Relaxed structures: KTiOSe

In KTiOSe, every Se atom was replaced by S or Te. Each began in the structure of KTiOSe, and the atoms and the lattice relaxed within its symmetry.

KTiOTe (Pmm2), held on the lattice of KTiOSe, spin-polarized, relaxed in PBE (GPAW):
{"group": "Pmm2", "cell": {"a": 3.565, "b": 4.301, "c": 6.329}, "sites": [["K", "1d", 0.5, 0.5, 0.5997], ["O", "1c", 0.5, 0, 0.8204], ["Te", "1b", 0, 0.5, 0.1759], ["Ti", "1a", 0, 0, 0.9339]]}
